Relaxed structures from a DFT study of these cases:
- solid Mo(C6H6)2; molecular crystal, 4 formula units per primitive cell, hypothetical packing copied from the Cr analogue
- gaseous Mo(C6H6)2; 4 formula units per primitive cell, hypothetical packing copied from the Cr analogue

They can include metastable forms, forms that only their symmetry keeps from distorting, and reference structures, such as a clean host or a free molecule. Many lattices were held, and may come from another functional.

A free molecule (12 C, 12 H and 1 Mo atoms), relaxed in rev-vdW-DF2:
25
pbc="F F F"
H -0.823 1.899 2.274
H -2.617 1.516 0.554
H 1.578 2.13 1.558
H -2.012 1.364 -1.883
H 2.183 1.979 -0.879
H 0.388 1.596 -2.599
H -2.205 -2.102 -0.417
H -0.469 -2.056 -2.238
H -1.518 -1.793 1.983
H 1.952 -1.701 -1.658
H 0.904 -1.439 2.563
H 2.639 -1.392 0.742
C -0.561 1.846 1.215
C -1.576 1.629 0.241
C 0.796 1.977 0.809
C -1.234 1.544 -1.137
C 1.139 1.891 -0.569
C 0.124 1.675 -1.542
C -1.151 -1.961 -0.164
C -0.17 -1.935 -1.194
C -0.763 -1.787 1.193
C 1.2 -1.734 -0.866
C 0.607 -1.586 1.521
C 1.589 -1.56 0.492
Mo 0 0 0
